Relaxed point defects in Pb4Zr3TiO12 (Pm)

Each is one defect in a periodic cell, named by the atoms that it adds and removes. Nearby atoms may have rearranged, and its site needn't be the most stable one. Unless it was free, the lattice is the bulk crystal's, which may come from another functional.

Ti in place of one O atom (O47Pb16Ti5Zr12, charge +2, atomic moments summing to 1.7 μB), loosely relaxed in r2SCAN:
80
Lattice="8.3105 0 5.8362 8.5351 0 -5.8078 0 11.5918 0" pbc="T T T"
Pb 8.708 5.643 -5.401
O 6.754 7.24 -4.58
O 8.806 11.562 -3.512
Pb 8.636 2.468 -3.443
Ti 11.144 5.856 -3.374
Ti 6.421 5.836 -3.232
Zr 10.844 11.477 -3.212
Zr 6.549 11.55 -3.22
Pb 8.568 8.399 -2.94
O 10.943 4.255 -2.009
O 7.065 4.54 -1.991
Ti 9.079 5.001 -1.984
O 10.951 9.841 -2.009
O 10.229 6.802 -1.876
O 6.764 7.217 -1.852
O 6.817 10.066 -1.9
O 10.947 1.413 -1.831
O 6.875 1.502 -1.848
O 4.643 3.128 -0.604
O 8.821 3.379 -0.559
O 12.898 8.401 -0.616
O 12.914 2.96 -0.455
Pb 4.261 5.649 -0.471
O 4.469 8.821 -0.501
Zr 6.664 3.007 -0.411
Zr 2.332 2.916 -0.344
Zr 10.782 2.9 -0.297
Zr 14.935 2.972 -0.303
Zr 10.745 8.592 -0.322
Zr 2.32 8.652 -0.306
Zr 6.467 8.663 -0.346
O 8.698 8.759 -0.329
O 0.324 3.129 -0.16
Zr 14.942 8.573 -0.245
Pb 8.389 11.413 -0.173
Pb 4.344 11.46 -0.09
Pb 12.7 5.677 0.017
Pb 12.652 11.59 -0.014
Pb 8.354 6.096 0.414
O 2.473 10.346 0.829
O 6.52 10.378 0.843
O 11.016 10.133 0.949
O 14.959 10.29 0.888
O 10.863 1.374 1.028
O 2.737 4.529 1.007
O 15.132 1.5 1.104
O 6.868 1.615 1.074
O 14.875 4.554 1.07
O 2.525 1.588 1.163
O 10.989 4.392 1.197
O 6.712 4.534 1.17
O 10.922 7.151 1.183
O 2.475 7.283 1.197
O 6.585 7.311 1.266
O 4.477 0.013 2.371
O 12.851 0.036 2.444
O 8.638 11.361 2.363
Zr 6.534 0.074 2.588
Pb 8.203 3.139 2.642
O 8.815 5.794 2.597
O 12.915 5.794 2.648
Zr 10.638 11.574 2.609
Pb 4.07 2.809 2.708
Pb 12.516 2.915 2.75
Ti 10.646 5.781 2.663
Ti 6.317 5.831 2.767
O 4.494 5.969 2.838
Pb 12.461 8.598 2.755
Pb 4.542 8.747 2.806
Pb 8.392 8.68 2.906
O 10.772 9.937 3.805
O 6.502 9.976 3.803
O 6.596 4.352 3.88
O 6.721 1.543 3.975
O 10.8 1.524 3.961
O 10.937 4.405 3.957
O 6.669 7.214 3.962
O 10.924 7.167 3.993
O 8.567 8.837 5.379
Pb 8.313 11.396 5.725

Ti in place of one O atom (O47Pb16Ti5Zr12, charge +4), loosely relaxed in r2SCAN:
80
Lattice="8.3105 0 5.8362 8.5351 0 -5.8078 0 11.5918 0" pbc="T T T"
O 6.818 7.279 -4.563
O 8.778 11.576 -3.524
Pb 8.559 2.52 -3.357
Ti 11.1 5.834 -3.435
Ti 6.468 5.813 -3.33
Zr 6.557 11.519 -3.19
Zr 10.803 11.504 -3.209
O 4.693 5.883 -3.073
Pb 8.611 8.467 -3.042
O 7.133 4.393 -2.147
O 10.651 4.383 -2.034
O 6.711 9.868 -2.028
O 10.958 9.901 -1.96
O 10.855 1.519 -1.904
O 10.155 6.832 -1.913
O 7.307 6.887 -1.904
O 6.932 1.462 -1.827
Ti 8.931 5.216 -1.818
O 4.662 3.075 -0.581
O 12.889 8.418 -0.613
O 4.542 8.528 -0.552
O 12.859 3.04 -0.547
O 8.783 3.496 -0.463
Pb 4.312 5.691 -0.473
Zr 2.313 2.934 -0.356
Zr 6.669 2.984 -0.373
Zr 10.736 2.924 -0.286
Zr 14.887 2.937 -0.325
Zr 10.733 8.594 -0.289
Zr 14.913 8.601 -0.267
Zr 2.345 8.668 -0.315
Zr 6.533 8.671 -0.313
O 8.705 8.816 -0.269
Pb 4.264 0.001 -0.088
Pb 12.67 5.684 -0.056
Pb 8.497 11.42 -0.081
Pb 0.07 5.658 -0.031
Pb 12.665 11.547 -0.011
Pb 8.403 6.073 0.629
O 6.475 10.328 0.828
O 14.918 10.342 0.843
O 2.627 10.255 0.934
O 10.767 1.371 0.984
O 2.677 4.502 1.035
O 14.903 4.605 0.971
O 11.026 10.135 0.983
O 2.544 1.503 1.062
O 15.129 1.527 1.122
O 6.873 1.578 1.079
O 11.048 4.399 1.219
O 6.681 4.538 1.205
O 10.92 7.136 1.193
O 2.403 7.25 1.203
O 6.61 7.28 1.327
O 4.473 0.108 2.427
O 12.86 0.103 2.416
O 8.648 11.315 2.364
Zr 6.52 0.064 2.572
Zr 10.662 11.584 2.616
Pb 4.061 2.747 2.689
Pb 8.24 3.134 2.693
O 8.869 5.711 2.744
Ti 10.715 5.785 2.692
Pb 12.555 2.892 2.779
Ti 6.234 5.82 2.778
Pb 12.52 8.615 2.791
Pb 4.435 8.832 2.776
O 4.404 5.942 2.878
Pb 8.388 8.693 2.925
O 6.492 9.94 3.776
O 10.821 1.561 3.926
O 6.593 4.357 3.893
O 10.88 10.017 3.9
O 6.707 1.5 3.998
O 11.012 4.42 3.986
O 10.888 7.173 4
O 6.694 7.116 4.05
O 8.587 8.825 5.374
O 8.611 3.174 5.526
Pb 8.244 11.466 5.701

Ti in place of one O atom (O47Pb16Ti5Zr12, charge +6), loosely relaxed in r2SCAN:
80
Lattice="8.3105 0 5.8362 8.5351 0 -5.8078 0 11.5918 0" pbc="T T T"
O 6.996 1.378 -4.659
O 7.051 10.172 -4.681
O 8.869 5.854 -3.36
Pb 8.517 8.413 -3.435
Zr 11.115 0.009 -3.263
Ti 10.67 5.787 -3.26
Zr 6.476 0.001 -3.216
Ti 6.548 5.824 -3.178
Pb 8.361 3.118 -3.129
O 10.935 4.372 -1.991
O 11.065 7.204 -1.952
O 6.668 7.343 -1.986
O 6.85 4.486 -1.857
O 10.219 10.181 -1.937
O 10.974 1.437 -1.76
O 6.811 1.579 -1.848
O 7.319 10.237 -1.75
Ti 8.892 10.11 -0.676
O 4.41 3.09 -0.409
Zr 6.347 3.061 -0.359
Zr 10.866 3.065 -0.384
O 12.969 3.076 -0.399
O 8.826 8.336 -0.404
Zr 2.266 8.642 -0.351
O 4.514 8.815 -0.415
O 12.939 8.964 -0.447
Pb 4.004 11.482 -0.396
Zr 14.985 2.826 -0.286
Zr 2.25 2.896 -0.308
O 8.752 3.118 -0.292
Zr 11.038 8.358 -0.297
Zr 6.458 8.565 -0.294
Zr 14.978 8.7 -0.343
Pb 12.51 0.075 -0.163
Pb 4.069 5.722 -0.247
Pb 8.416 5.673 -0.048
Pb 8.549 0.992 0.064
Pb 12.968 5.583 0.077
O 10.448 10.249 0.698
O 7.141 10.13 0.935
O 2.354 10.224 0.986
O 2.407 1.434 1.114
O 10.952 1.518 1.07
O 6.631 1.579 1.085
O 2.488 4.457 1.09
O 6.682 4.504 1.123
O 11.03 4.48 1.148
O 2.581 7.184 1.139
O 15.069 7.162 1.086
O 15.114 4.42 1.156
O 6.656 7.224 1.173
O 11.065 7.176 1.247
O 12.855 11.455 2.413
O 8.672 0.34 2.466
O 4.565 5.765 2.51
O 8.801 5.821 2.479
O 13.053 5.807 2.544
Pb 4.256 8.236 2.54
O 4.512 11.365 2.539
Zr 6.557 11.539 2.5
Zr 10.622 11.549 2.542
Pb 4.147 3.211 2.627
Ti 10.595 5.748 2.628
Ti 6.365 5.751 2.622
Pb 12.401 2.961 2.705
Pb 8.329 8.457 2.659
Pb 8.303 3.059 2.816
Pb 12.663 8.316 2.812
O 6.603 4.382 3.935
O 10.832 4.35 3.905
O 6.59 7.229 3.901
O 10.776 10.089 3.947
O 6.633 1.39 4.044
O 10.929 1.425 4.012
O 10.955 7.137 3.972
O 6.896 10.114 3.968
O 8.569 3.013 5.339
Pb 8.265 11.549 5.427
O 8.596 8.459 5.478
Pb 8.214 5.769 5.621

Ti in place of one O atom (O47Pb16Ti5Zr12, charge -2), loosely relaxed in r2SCAN:
80
Lattice="8.3105 0 5.8362 8.5351 0 -5.8078 0 11.5918 0" pbc="T T T"
Pb 8.716 5.628 -5.091
O 8.785 0.146 -3.512
Pb 8.601 2.433 -3.44
Ti 11.255 5.826 -3.372
Ti 6.227 5.903 -3.237
Zr 6.561 11.516 -3.21
Zr 10.83 11.516 -3.233
Pb 8.782 7.769 -2.96
Ti 8.861 5.001 -2.223
O 6.775 1.621 -1.995
O 10.831 1.659 -2.034
O 10.745 4.538 -1.959
O 6.243 7.333 -1.955
O 6.931 4.651 -1.897
O 11.395 7.274 -1.892
O 6.746 10.24 -1.693
O 10.924 10.228 -1.708
O 4.645 3.207 -0.729
O 12.868 3.021 -0.617
O 8.753 3.226 -0.636
O 13.015 8.917 -0.495
Zr 2.328 2.903 -0.353
Zr 6.677 2.958 -0.415
Pb 4.392 5.67 -0.405
Zr 6.492 8.634 -0.35
Zr 10.686 8.618 -0.387
O 4.484 8.873 -0.361
Zr 10.748 2.91 -0.335
Zr 14.882 3.022 -0.293
Zr 2.311 8.628 -0.301
O 0.32 2.839 -0.212
Pb 12.599 5.797 -0.151
Pb 4.267 11.308 -0.203
Zr 15.091 8.526 -0.143
Pb 8.441 11.304 -0.092
Pb 12.762 11.261 -0.141
O 8.686 8.86 0.024
Pb 8.513 5.899 0.336
O 10.766 1.424 0.989
O 6.758 1.537 1.026
O 15.092 1.456 1.024
O 11.021 10.13 1.044
O 2.48 10.242 0.969
O 6.522 10.259 1.016
O 15.043 10.255 0.965
O 2.621 1.486 1.057
O 2.884 4.383 1.057
O 10.825 4.461 1.114
O 2.649 7.137 1.082
O 6.649 7.146 1.127
O 11.032 7.191 1.125
O 14.304 7.154 1.145
O 6.835 4.442 1.176
O 14.699 4.432 1.15
O 8.668 11.434 2.399
O 4.447 0.086 2.541
O 12.88 11.588 2.458
Zr 6.482 0.034 2.584
Zr 10.698 0.012 2.569
Pb 4.135 2.733 2.629
O 8.793 5.991 2.55
Pb 8.286 3.015 2.727
Pb 12.606 2.996 2.724
O 4.675 5.621 2.723
Ti 6.459 5.785 2.725
Ti 10.668 5.759 2.715
Pb 12.494 8.62 2.655
O 12.721 5.462 2.826
Pb 8.359 8.734 2.795
Pb 4.538 8.639 2.964
O 10.867 1.525 3.947
O 6.725 1.579 3.932
O 6.808 4.377 3.933
O 10.623 4.366 3.941
O 10.961 7.221 3.945
O 6.491 7.324 3.896
O 6.622 10.12 3.968
O 10.858 10.088 3.968
O 8.617 8.802 5.246
Pb 8.197 11.556 5.607

Ti in place of one O atom (O47Pb16Ti5Zr12, charge -4), loosely relaxed in r2SCAN:
80
Lattice="8.3105 0 5.8362 8.5351 0 -5.8078 0 11.5918 0" pbc="T T T"
O 6.811 4.364 -4.595
O 6.492 9.751 -4.392
Ti 7.863 10.997 -3.869
O 8.924 5.832 -3.321
Zr 10.779 11.472 -3.305
Pb 8.646 2.326 -3.224
Ti 10.748 5.663 -3.191
Ti 6.606 5.826 -3.125
Pb 8.968 8.431 -3.015
Zr 5.861 0.493 -2.76
O 6.729 7.499 -2.147
O 10.968 4.278 -1.976
O 11.176 9.901 -1.98
O 2.831 1.635 -1.917
O 6.452 2.153 -1.904
O 10.997 7.131 -1.912
O 2.685 7.042 -1.806
O 6.674 10.481 -1.8
O 10.989 1.361 -1.729
O 6.756 4.866 -1.546
Pb 8.691 11.444 -0.94
O 4.575 8.762 -0.673
O 8.772 8.638 -0.581
O 13.006 8.472 -0.406
Zr 2.433 8.586 -0.411
Zr 6.607 8.696 -0.393
Zr 2.417 2.924 -0.314
O 12.976 2.931 -0.34
O 8.716 3.036 -0.349
Zr 10.716 2.983 -0.323
Zr 10.853 8.632 -0.281
Pb 0.546 11.528 -0.316
Zr 6.552 3.092 -0.155
O 4.51 3.372 -0.216
Zr 15.124 8.742 -0.238
Pb 12.432 0.069 -0.073
Zr 14.955 2.835 -0.128
Pb 4.26 5.776 -0.069
Pb 8.435 5.802 -0.076
Pb 0.037 5.681 0.024
Pb 12.925 5.923 0.075
Pb 4.556 11.472 0.132
O 2.737 10.241 0.842
O 10.724 10.292 0.82
O 15.132 6.996 0.947
O 2.41 4.616 0.972
O 6.723 7.196 0.972
O 6.393 10.189 1.016
O 10.999 1.53 1.137
O 10.943 4.469 1.123
O 2.675 1.633 1.221
O 6.374 1.61 1.163
O 10.976 7.194 1.185
O 2.57 7.302 1.182
O 14.948 1.262 1.287
O 6.938 4.53 1.297
O 8.568 0.256 2.279
O 4.479 0.094 2.447
O 12.546 11.23 2.386
O 4.599 5.732 2.467
O 13.085 5.78 2.479
Pb 12.406 3.187 2.556
Ti 10.627 5.859 2.648
O 8.826 5.998 2.585
Zr 6.592 11.554 2.612
Pb 4.309 2.611 2.745
Ti 6.387 5.728 2.727
Pb 12.801 8.728 2.691
Zr 10.496 0.017 2.758
Pb 4.297 8.424 2.847
Pb 8.377 8.433 2.794
Pb 8.304 2.931 2.913
O 10.657 9.788 3.686
O 10.83 4.347 3.825
O 6.585 7.237 3.818
O 6.576 9.984 3.889
O 6.598 1.556 3.998
O 6.641 4.406 4.05
O 8.684 8.372 5.227
O 8.644 2.934 5.396

Ti in place of one O atom (O47Pb16Ti5Zr12, charge +3, atomic moments summing to 0.9 μB), loosely relaxed in r2SCAN:
80
Lattice="8.3105 0 5.8362 8.5351 0 -5.8078 0 11.5918 0" pbc="T T T"
Pb 8.681 5.616 -5.449
O 6.79 7.216 -4.591
O 8.814 0.065 -3.499
Pb 8.608 2.445 -3.47
Ti 11.168 5.813 -3.435
Ti 6.42 5.853 -3.229
Zr 10.861 11.48 -3.198
Zr 6.54 11.552 -3.219
Pb 8.564 8.498 -2.907
O 10.908 4.206 -2.064
O 7.106 4.587 -1.973
Ti 9.123 4.991 -1.983
O 10.083 6.683 -1.977
O 10.906 9.798 -2.035
O 6.737 7.247 -1.883
O 6.861 10.094 -1.868
O 11.005 1.376 -1.784
O 6.888 1.505 -1.841
O 4.643 3.147 -0.617
O 8.829 3.358 -0.57
O 12.892 8.428 -0.602
O 12.912 3.012 -0.466
Pb 4.273 5.648 -0.512
O 4.475 8.863 -0.481
Zr 6.661 3.016 -0.413
O 8.706 8.67 -0.351
Zr 2.339 2.901 -0.346
Zr 10.784 2.896 -0.289
Zr 14.933 2.971 -0.308
Zr 2.319 8.641 -0.302
Zr 10.747 8.64 -0.269
Zr 6.487 8.66 -0.331
O 0.321 3.122 -0.161
Zr 14.939 8.577 -0.236
Pb 8.337 11.506 -0.175
Pb 4.344 11.408 -0.108
Pb 12.662 0.034 0
Pb 12.73 5.668 0.037
Pb 8.337 6.058 0.402
O 2.407 10.363 0.815
O 15.012 10.268 0.931
O 6.552 10.359 0.864
O 6.878 1.593 1.048
O 2.74 4.539 0.965
O 10.996 10.171 0.953
O 10.9 1.403 1.065
O 15.115 1.517 1.125
O 14.88 4.552 1.073
O 2.502 1.621 1.206
O 10.983 4.41 1.18
O 6.717 4.51 1.182
O 10.92 7.161 1.18
O 2.494 7.283 1.21
O 6.612 7.275 1.248
O 8.632 11.395 2.408
O 4.466 11.558 2.358
O 12.853 0.007 2.462
Zr 6.533 0.06 2.603
Pb 8.2 3.125 2.646
O 8.799 5.826 2.573
O 12.92 5.779 2.641
Zr 10.628 11.577 2.626
Pb 4.095 2.782 2.713
Pb 12.502 2.925 2.735
Ti 10.635 5.785 2.651
Ti 6.32 5.832 2.776
O 4.485 5.945 2.841
Pb 12.472 8.605 2.778
Pb 4.528 8.753 2.826
Pb 8.385 8.685 2.901
O 10.775 9.934 3.811
O 6.497 9.986 3.83
O 6.665 1.573 3.947
O 6.631 4.382 3.904
O 10.911 4.404 3.938
O 10.815 1.51 3.984
O 6.655 7.225 3.956
O 10.932 7.163 3.993
O 8.572 8.824 5.365
Pb 8.371 11.347 5.723

Ti in place of one O atom (O47Pb16Ti5Zr12, charge +5, atomic moments summing to 0.8 μB), loosely relaxed in r2SCAN:
80
Lattice="8.3105 0 5.8362 8.5351 0 -5.8078 0 11.5918 0" pbc="T T T"
O 6.811 7.256 -4.581
O 8.773 0.002 -3.516
Pb 8.536 2.467 -3.407
Ti 6.421 5.801 -3.354
Ti 11.195 5.81 -3.413
Zr 6.56 11.503 -3.167
Zr 10.809 11.503 -3.174
O 4.647 5.887 -3.143
Pb 8.601 8.444 -3.002
O 7.05 4.305 -2.16
O 10.012 6.643 -2.152
O 10.664 4.286 -2.085
O 7.306 6.779 -1.954
O 6.713 9.836 -2.019
O 10.93 9.839 -1.994
O 6.956 1.409 -1.768
O 10.888 1.464 -1.835
Ti 8.873 5.035 -1.824
O 4.642 3.067 -0.567
O 12.881 8.425 -0.61
O 12.869 3.081 -0.534
O 8.782 3.496 -0.473
Pb 4.271 5.711 -0.465
O 4.548 8.565 -0.54
Zr 6.631 3.012 -0.376
Zr 2.28 2.945 -0.331
Zr 10.765 2.94 -0.274
Zr 14.91 2.934 -0.313
Zr 2.349 8.649 -0.284
Zr 14.896 8.614 -0.252
Zr 6.542 8.717 -0.272
O 8.726 8.66 -0.325
Zr 10.779 8.722 -0.221
Pb 4.199 0.037 -0.096
Pb 8.428 0 -0.075
Pb 12.73 0.065 0.046
Pb 12.696 5.694 -0.014
Pb 8.54 6.224 0.549
O 2.543 10.281 0.913
O 6.548 10.335 0.861
O 14.932 10.332 0.871
O 10.783 1.427 1.049
O 14.946 4.609 0.973
O 11.03 10.213 1.01
O 2.548 1.514 1.106
O 6.918 1.56 1.057
O 2.675 4.487 1.062
O 15.059 1.536 1.151
O 11.03 4.429 1.204
O 6.658 4.505 1.241
O 2.522 7.214 1.193
O 10.865 7.153 1.163
O 6.633 7.268 1.317
O 4.46 0.007 2.436
O 8.64 11.367 2.441
O 12.868 0.1 2.461
Zr 10.647 0.014 2.65
Zr 6.509 0.076 2.602
Pb 8.242 3.13 2.638
Pb 4.04 2.765 2.705
O 8.866 5.746 2.725
Ti 6.289 5.826 2.687
Ti 10.716 5.79 2.688
Pb 12.548 2.886 2.802
Pb 4.432 8.885 2.774
O 4.455 5.92 2.86
Pb 12.55 8.654 2.861
Pb 8.401 8.769 2.94
O 6.499 9.962 3.808
O 6.63 1.575 3.947
O 10.869 10.005 3.906
O 10.859 1.532 4
O 6.721 4.449 3.952
O 10.972 4.417 3.991
O 6.739 7.126 4.047
O 10.895 7.165 4.011
Pb 8.244 5.717 5.397
O 8.589 8.835 5.376
O 8.592 3.105 5.543
Pb 8.325 11.378 5.726

Ti in place of one O atom (O47Pb16Ti5Zr12, charge -1, atomic moments summing to 0.8 μB), loosely relaxed in r2SCAN:
80
Lattice="8.3105 0 5.8362 8.5351 0 -5.8078 0 11.5918 0" pbc="T T T"
Pb 8.786 5.598 -5.241
O 8.782 0.106 -3.489
Pb 8.593 2.407 -3.476
Ti 6.235 5.878 -3.304
Ti 11.215 5.852 -3.303
Zr 6.56 11.508 -3.195
Zr 10.827 11.505 -3.229
O 4.446 5.526 -2.991
Pb 8.713 7.805 -3.031
Ti 8.865 4.919 -2.226
O 6.785 1.606 -1.982
O 10.854 1.655 -2.021
O 10.78 4.545 -1.927
O 6.934 4.62 -1.942
O 6.431 7.3 -1.941
O 11.46 7.265 -1.824
O 6.69 10.234 -1.675
O 10.935 10.218 -1.71
O 4.66 3.216 -0.707
O 8.771 3.281 -0.654
O 12.879 3.018 -0.564
O 13.018 8.953 -0.481
Zr 2.327 2.912 -0.351
Zr 6.696 2.962 -0.429
Pb 4.377 5.603 -0.412
Zr 6.471 8.611 -0.355
Zr 10.717 8.628 -0.383
Zr 10.763 2.901 -0.323
Zr 14.888 3.012 -0.312
Zr 2.304 8.616 -0.3
O 4.467 8.793 -0.31
O 0.322 2.883 -0.219
Pb 12.589 5.794 -0.161
Pb 4.235 11.299 -0.211
Zr 15.065 8.533 -0.129
O 8.7 8.769 -0.106
Pb 8.423 11.286 -0.106
Pb 12.77 11.302 -0.119
Pb 8.506 5.96 0.35
O 10.752 1.427 1.003
O 6.805 1.549 1.031
O 15.106 1.469 1.031
O 2.853 4.399 1.039
O 2.479 10.237 0.974
O 6.585 10.225 1.038
O 15.035 10.273 0.961
O 2.607 1.491 1.061
O 10.837 4.46 1.135
O 14.833 4.482 1.139
O 11.046 7.19 1.137
O 14.256 7.171 1.149
O 11.017 10.109 1.074
O 6.845 4.459 1.156
O 2.327 7.177 1.179
O 6.685 7.173 1.177
O 12.88 0.029 2.437
O 8.674 11.434 2.418
O 4.459 0.095 2.517
Zr 6.491 0.045 2.575
Zr 10.689 0.009 2.579
Pb 4.111 2.737 2.617
O 4.649 5.688 2.595
O 8.798 5.951 2.556
Pb 12.46 8.608 2.647
Pb 12.591 2.941 2.744
Pb 8.269 3.044 2.705
Ti 6.437 5.797 2.705
Ti 10.66 5.76 2.703
Pb 8.318 8.718 2.82
Pb 4.541 8.666 2.974
O 10.905 1.544 3.938
O 6.729 1.579 3.94
O 6.751 4.383 3.909
O 10.691 4.38 3.948
O 10.927 7.232 3.947
O 6.477 7.321 3.914
O 6.614 10.119 3.967
O 10.888 10.113 4.001
O 8.599 8.796 5.277
Pb 8.2 11.508 5.601

Ti in place of one O atom (O47Pb16Ti5Zr12, charge -3, atomic moments summing to 0.8 μB), loosely relaxed in r2SCAN:
80
Lattice="8.3105 0 5.8362 8.5351 0 -5.8078 0 11.5918 0" pbc="T T T"
Pb 8.573 5.643 -5.749
O 6.823 4.341 -4.583
Ti 7.86 11.087 -3.821
O 8.914 5.839 -3.306
Zr 10.779 11.469 -3.281
Pb 8.642 2.387 -3.164
Ti 10.74 5.642 -3.173
Ti 6.59 5.818 -3.112
Pb 8.906 8.432 -3.039
Zr 5.862 0.532 -2.705
O 6.704 7.506 -2.161
O 10.97 4.279 -1.957
O 11.151 9.868 -2.004
O 6.409 2.243 -1.93
O 11.002 7.114 -1.913
O 11.006 1.361 -1.751
O 2.691 7.063 -1.823
O 6.641 10.462 -1.802
O 6.751 4.899 -1.512
Pb 8.654 11.447 -0.912
O 4.564 8.781 -0.654
O 8.757 8.623 -0.593
O 8.716 2.992 -0.366
O 12.981 8.457 -0.419
Zr 2.408 8.587 -0.424
Zr 6.6 8.691 -0.385
Pb 0.671 0.031 -0.297
O 12.977 2.94 -0.322
Zr 2.459 2.965 -0.317
Zr 10.715 2.963 -0.33
Zr 10.836 8.622 -0.298
Zr 15.041 8.626 -0.276
O 4.522 3.392 -0.186
Pb 12.499 0.037 -0.081
Zr 14.962 2.821 -0.121
Zr 6.57 3.087 -0.146
Pb 4.296 5.799 -0.066
Pb 8.436 5.818 -0.069
Pb 12.849 5.846 0.083
Pb 4.529 11.455 0.147
O 2.647 10.284 0.793
O 10.743 10.293 0.795
O 6.707 7.17 0.942
O 2.388 4.624 0.98
O 15.119 6.969 0.961
O 11.016 1.505 1.11
O 2.65 1.558 1.12
O 6.362 1.581 1.147
O 10.928 4.463 1.118
O 6.407 10.163 1.061
O 10.975 7.188 1.183
O 2.584 7.323 1.184
O 14.961 1.258 1.293
O 6.953 4.51 1.315
O 14.943 9.822 1.298
O 8.578 0.282 2.343
O 12.604 11.231 2.333
O 4.473 0.077 2.459
O 4.613 5.735 2.465
O 13.073 5.733 2.484
Pb 12.404 3.203 2.562
Ti 10.607 5.867 2.647
O 8.814 6.014 2.593
Zr 6.601 11.541 2.635
Zr 10.536 0.015 2.678
Pb 4.339 2.589 2.749
Ti 6.407 5.715 2.73
Pb 12.779 8.74 2.717
Pb 4.233 8.359 2.778
Pb 8.389 8.484 2.813
Pb 8.33 2.913 2.925
O 10.688 9.802 3.654
O 10.816 4.352 3.828
O 6.583 7.264 3.786
O 11.109 1.597 3.926
O 6.55 1.589 3.97
O 6.705 10.063 4.003
O 6.661 4.423 4.072
O 8.673 8.427 5.254
O 8.659 2.858 5.399

Ti in place of one Pb atom (O48Pb15Ti5Zr12, charge +2), loosely relaxed in r2SCAN:
80
Lattice="8.3105 0 5.8362 8.5351 0 -5.8078 0 11.5918 0" pbc="T T T"
O 8.814 0.17 -3.411
O 8.778 5.896 -3.386
Ti 10.536 6.031 -3.268
Zr 6.581 0.036 -3.186
Zr 10.843 0.137 -3.196
Ti 6.54 5.814 -3.18
Pb 8.373 3.038 -3.082
Pb 8.421 8.733 -2.963
Ti 12.087 3.684 -2.722
O 11.137 1.992 -2.233
O 10.838 7.398 -2.083
O 6.696 1.69 -1.998
O 6.725 7.301 -1.994
O 6.844 4.502 -1.825
O 10.871 4.65 -1.804
O 6.805 10.153 -1.776
O 10.991 10.247 -1.764
O 12.932 3.262 -0.87
O 8.783 2.941 -0.485
O 4.547 3.086 -0.497
O 12.928 8.655 -0.491
Zr 14.919 2.951 -0.36
Pb 4.153 5.794 -0.408
O 8.725 8.64 -0.449
O 4.5 8.652 -0.432
Zr 2.36 2.872 -0.266
Zr 6.554 2.893 -0.27
Zr 2.27 8.649 -0.292
Zr 6.51 8.561 -0.275
Zr 10.744 8.632 -0.29
Zr 14.967 8.671 -0.279
Zr 10.747 2.915 -0.219
Pb 8.42 5.701 -0.057
Pb 4.281 11.421 -0.065
Pb 8.406 11.409 -0.065
Pb 12.708 11.417 0.013
Pb 12.804 5.863 0.099
O 2.523 1.171 0.8
O 6.635 1.257 0.895
O 11.004 1.31 0.896
O 14.995 1.363 0.928
O 2.497 6.925 0.957
O 14.997 7.052 1.023
O 6.681 7.023 1.102
O 10.991 7.117 1.11
O 6.76 10.062 1.088
O 10.954 10.102 1.103
O 15.139 10.131 1.108
O 6.938 4.315 1.2
O 10.973 4.355 1.209
O 15.069 4.362 1.157
O 2.467 10.031 1.174
O 2.62 4.119 1.473
O 8.69 0.024 2.377
O 4.478 11.408 2.394
O 12.886 11.515 2.448
O 8.84 5.848 2.481
Zr 6.508 0.021 2.622
Zr 10.691 0.003 2.642
Ti 6.49 5.655 2.633
O 13.018 5.725 2.588
Ti 10.618 5.809 2.607
O 4.721 5.15 2.72
Pb 8.461 2.946 2.829
Pb 8.247 8.547 2.764
Pb 12.529 8.656 2.822
Pb 4.159 8.899 2.797
Pb 12.618 3.04 2.886
O 10.853 1.653 3.845
O 6.738 1.576 3.887
O 6.644 7.117 3.868
O 10.961 7.204 3.907
O 6.633 10.011 3.915
O 6.995 4.408 3.994
O 10.848 10.095 4.038
O 10.866 4.483 4.066
O 8.587 8.472 5.364
O 8.65 2.82 5.508
Pb 8.223 5.838 5.622
Pb 8.343 0.17 5.791

Ti in place of one Pb atom (O48Pb15Ti5Zr12, charge +1, atomic moments summing to 0.9 μB), loosely relaxed in r2SCAN:
80
Lattice="8.3105 0 5.8362 8.5351 0 -5.8078 0 11.5918 0" pbc="T T T"
O 8.818 0.166 -3.424
O 8.801 5.855 -3.372
Zr 6.593 0.018 -3.199
Zr 10.852 0.144 -3.184
Ti 6.545 5.803 -3.194
Ti 10.581 5.917 -3.237
Pb 8.392 3.036 -3.065
Pb 8.445 8.67 -2.979
Ti 12.143 3.701 -2.759
O 11.084 1.967 -2.212
O 10.876 7.385 -2.068
O 6.713 1.665 -1.986
O 6.751 7.277 -1.981
O 6.833 4.488 -1.824
O 6.824 10.139 -1.788
O 10.988 10.246 -1.762
O 10.829 4.643 -1.722
O 12.934 3.26 -0.798
O 8.763 2.945 -0.457
O 4.534 3.044 -0.478
O 8.735 8.614 -0.461
O 12.935 8.637 -0.483
Zr 14.906 2.946 -0.358
Pb 4.134 5.808 -0.355
O 4.516 8.643 -0.441
Zr 2.351 2.899 -0.264
Zr 6.542 2.896 -0.271
Zr 10.748 2.941 -0.261
Zr 2.282 8.643 -0.288
Zr 6.522 8.578 -0.283
Zr 10.748 8.618 -0.307
Zr 14.966 8.667 -0.285
Pb 8.407 5.692 -0.091
Pb 4.261 11.443 -0.06
Pb 8.403 11.436 -0.061
Pb 12.682 11.42 -0.003
Pb 12.771 5.831 0.075
O 2.513 1.183 0.798
O 6.638 1.262 0.896
O 11.013 1.317 0.882
O 15.003 1.355 0.924
O 2.545 6.981 1.008
O 15.05 7.056 1.037
O 6.68 7.045 1.107
O 10.98 7.113 1.115
O 6.782 10.07 1.084
O 10.957 10.099 1.097
O 15.144 10.114 1.108
O 6.891 4.332 1.197
O 10.967 4.347 1.246
O 15.09 4.355 1.161
O 2.474 10.033 1.165
O 2.538 4.184 1.404
O 8.695 0.052 2.378
O 4.478 11.451 2.383
O 12.895 11.524 2.449
O 8.835 5.845 2.489
Zr 6.495 0.011 2.62
Zr 10.696 0.009 2.624
Ti 6.476 5.684 2.633
O 13.032 5.734 2.561
Ti 10.611 5.798 2.605
O 4.691 5.283 2.706
Pb 8.448 2.954 2.837
Pb 8.255 8.542 2.757
Pb 12.517 8.652 2.807
Pb 4.096 8.825 2.763
Pb 12.601 3.047 2.874
O 10.864 1.656 3.831
O 6.714 1.588 3.866
O 6.654 7.143 3.868
O 10.965 7.203 3.913
O 6.668 10.029 3.935
O 6.959 4.419 3.992
O 10.85 10.1 4.027
O 10.871 4.494 4.071
O 8.602 8.469 5.367
O 8.644 2.812 5.462
Pb 8.236 5.822 5.652
Pb 8.353 0.17 5.798
